Relaxed point defects in LaBi2Cu3O3Se3 (Pmmn)

Each is one defect in a periodic cell, named by the atoms that it adds and removes. Nearby atoms may have rearranged, and its site needn't be the most stable one. Unless it was free, the lattice is the bulk crystal's, which may come from another functional.

One interstitial H atom (Bi12Cu18HLa6O18Se18, charge +1), loosely relaxed in HSE06:
73
Lattice="0 3.9672 8.9832 11.868 0 0 0 11.9015 0" pbc="T T T"
O 4.961 0.993 0.017
O 2.947 3.006 0.033
O 4.994 4.95 0.026
O 6.866 6.941 0.005
O 4.994 8.926 0.029
O 2.948 10.885 0.042
O 0.969 5.013 0.053
O 2.987 6.94 0.078
O 0.966 8.872 0.06
Bi 6.915 0.999 1.169
Bi 10.793 4.933 1.179
Bi 6.955 4.957 1.178
Bi 6.953 8.918 1.176
Bi 10.791 8.926 1.176
La 2.934 0.998 1.345
Bi 10.69 0.979 1.262
La 2.996 4.97 1.477
La 2.998 8.916 1.469
Se 4.942 2.946 2.935
Se 0.993 2.962 2.937
Se 8.929 2.963 2.902
Se 8.91 6.936 2.917
Se 0.986 10.918 2.918
Se 8.922 10.93 2.918
Se 1.007 6.936 2.967
Se 4.957 6.931 2.966
Se 4.906 10.921 2.976
Cu 2.97 2.972 4.518
Cu 6.94 2.991 4.478
Cu 10.866 2.985 4.492
Cu 1.038 4.944 4.523
Cu 4.914 4.929 4.546
Cu 8.913 4.967 4.48
Cu 2.981 6.929 4.539
Cu 6.958 6.94 4.49
Cu 10.859 6.946 4.482
Cu 1.024 8.93 4.473
Cu 4.966 8.904 4.501
Cu 8.903 8.909 4.456
Cu 2.927 10.919 4.502
Cu 6.931 10.938 4.479
Cu 10.87 10.915 4.473
Cu 1.026 12.886 4.481
Cu 4.949 12.9 4.509
Cu 8.883 12.909 4.482
Se 6.953 4.955 6.039
Se 6.947 8.942 6.029
Se 10.899 8.939 6.038
Se 6.934 12.908 6.047
Se 10.893 12.89 6.043
Se 2.98 4.945 6.086
Se 10.902 4.96 6.054
Se 2.969 8.941 6.077
Se 2.959 12.89 6.091
La 8.92 6.934 7.581
La 8.895 10.908 7.578
La 8.914 14.875 7.593
Bi 1.094 7.226 7.713
Bi 1.095 14.608 7.731
Bi 4.906 6.946 7.816
Bi 1.029 10.914 7.834
Bi 4.896 10.908 7.845
Bi 4.912 14.872 7.82
H 0.228 4.972 8.086
O 0.853 4.957 8.843
O 10.933 6.988 8.949
O 8.875 8.926 8.938
O 8.871 12.884 8.946
O 8.89 4.958 8.966
O 6.871 6.933 8.965
O 10.915 10.91 8.952
O 10.925 14.836 8.967
O 6.867 14.889 8.982

One interstitial H atom (Bi12Cu18HLa6O18Se18, atomic moments summing to 0.8 μB), relaxed in HSE06:
73
Lattice="0 3.9672 8.9832 11.868 0 0 0 11.9015 0" pbc="T T T"
O 0.943 1.003 0.022
O 4.994 1.01 0.032
O 0.962 4.956 0.027
O 4.993 4.954 0.026
O 0.949 8.918 0.012
O 5.011 8.929 0.029
O 2.973 2.984 0.057
O 2.983 6.932 0.066
O 2.976 10.917 0.072
Bi 10.825 0.99 1.147
Bi 6.975 0.992 1.165
Bi 6.979 4.971 1.16
Bi 10.841 4.972 1.151
Bi 6.995 8.936 1.151
Bi 10.854 8.95 1.156
La 2.958 0.99 1.434
La 2.978 4.954 1.433
La 2.976 8.91 1.414
Se 0.838 10.763 2.822
Se 8.896 2.977 2.898
Se 0.987 6.912 2.938
Se 4.942 6.923 2.95
Se 8.9 6.939 2.895
Se 4.957 10.889 2.942
Se 8.882 10.911 2.892
Se 0.978 2.991 2.956
Se 4.926 2.959 2.977
H 2.565 12.479 3.786
Cu 8.899 8.93 4.449
Cu 6.954 3.004 4.469
Cu 10.83 3.023 4.463
Cu 1.028 4.96 4.527
Cu 4.926 4.954 4.522
Cu 8.899 4.971 4.455
Cu 2.966 6.961 4.526
Cu 6.958 6.959 4.468
Cu 10.843 6.953 4.466
Cu 0.992 8.909 4.497
Cu 4.969 8.894 4.499
Cu 6.948 10.925 4.478
Cu 10.832 10.904 4.472
Cu 2.94 11.013 4.463
Cu 1.115 12.896 4.479
Cu 4.958 12.891 4.537
Cu 8.924 12.9 4.453
Cu 2.986 3.021 4.565
Se 6.93 4.974 6.038
Se 10.878 4.972 6.038
Se 6.939 8.937 6.038
Se 10.867 8.924 6.034
Se 2.967 9.028 5.982
Se 6.959 12.903 6.032
Se 10.954 12.897 5.975
Se 2.97 4.995 6.099
Se 3.033 12.958 6.245
La 8.905 14.884 7.548
La 8.9 6.946 7.561
La 8.913 10.909 7.559
Bi 1.038 6.943 7.833
Bi 4.917 6.935 7.843
Bi 1.046 10.905 7.831
Bi 4.914 10.911 7.838
Bi 1.056 14.88 7.819
Bi 4.906 14.877 7.832
O 8.897 4.963 8.923
O 8.896 8.927 8.925
O 10.931 10.892 8.936
O 8.892 12.901 8.888
O 10.918 14.879 8.936
O 6.881 6.946 8.968
O 10.929 6.948 8.952
O 6.893 10.908 8.966
O 6.893 14.891 8.969

One interstitial H atom (Bi12Cu18HLa6O18Se18, charge -1), relaxed in HSE06:
73
Lattice="0 3.9672 8.9832 11.868 0 0 0 11.9015 0" pbc="T T T"
O 0.94 1.008 0.027
O 4.989 4.945 0.039
O 0.981 4.959 0.018
O 5.027 8.928 0.043
O 6.919 10.934 0.006
O 4.978 1.056 0.098
O 2.956 2.981 0.078
O 2.991 6.932 0.067
O 2.969 10.933 0.102
Bi 10.827 0.978 1.138
Bi 10.862 4.979 1.135
Bi 7.015 8.967 1.142
Bi 6.96 0.975 1.165
Bi 6.983 4.975 1.158
Bi 10.904 9.002 1.16
La 2.98 4.951 1.437
La 2.974 8.909 1.409
La 2.934 0.978 1.502
Se 0.754 10.675 2.714
Se 0.964 3.028 2.944
Se 8.902 2.976 2.914
Se 0.988 6.912 2.936
Se 8.9 6.932 2.899
Se 4.978 10.882 2.916
Se 8.892 10.906 2.897
Se 4.92 2.968 2.994
Se 4.935 6.928 2.965
H 2.517 12.435 3.758
Cu 8.903 8.929 4.448
Cu 2.927 10.944 4.414
Cu 6.951 3.007 4.469
Cu 10.842 3.016 4.471
Cu 1.032 4.962 4.536
Cu 4.921 4.952 4.528
Cu 8.902 4.971 4.459
Cu 2.964 6.969 4.529
Cu 6.963 6.962 4.467
Cu 10.844 6.951 4.463
Cu 1.001 8.933 4.484
Cu 4.959 8.91 4.502
Cu 6.941 10.924 4.48
Cu 10.873 10.912 4.469
Cu 1.083 12.923 4.493
Cu 4.93 12.867 4.528
Cu 8.934 12.897 4.456
Cu 2.966 3.01 4.565
Se 6.927 4.984 6.041
Se 10.884 4.974 6.042
Se 6.94 8.94 6.033
Se 10.873 8.915 6.023
Se 2.958 9.043 5.981
Se 6.957 12.903 6.02
Se 10.97 12.887 5.979
Se 2.968 5.007 6.112
Se 3.131 13.069 6.334
La 8.887 14.885 7.544
La 8.901 6.95 7.567
La 8.915 10.913 7.568
Bi 1.048 6.934 7.841
Bi 1.048 10.895 7.799
Bi 4.915 10.917 7.839
Bi 4.846 14.837 7.82
Bi 1.087 14.878 7.807
Bi 4.914 6.911 7.89
O 8.852 12.903 8.843
O 8.905 4.97 8.918
O 10.933 6.958 8.948
O 8.89 8.925 8.927
O 10.947 10.849 8.889
O 10.906 14.881 8.908
O 6.895 6.951 8.972
O 6.887 10.894 8.97
O 0.96 12.872 8.963
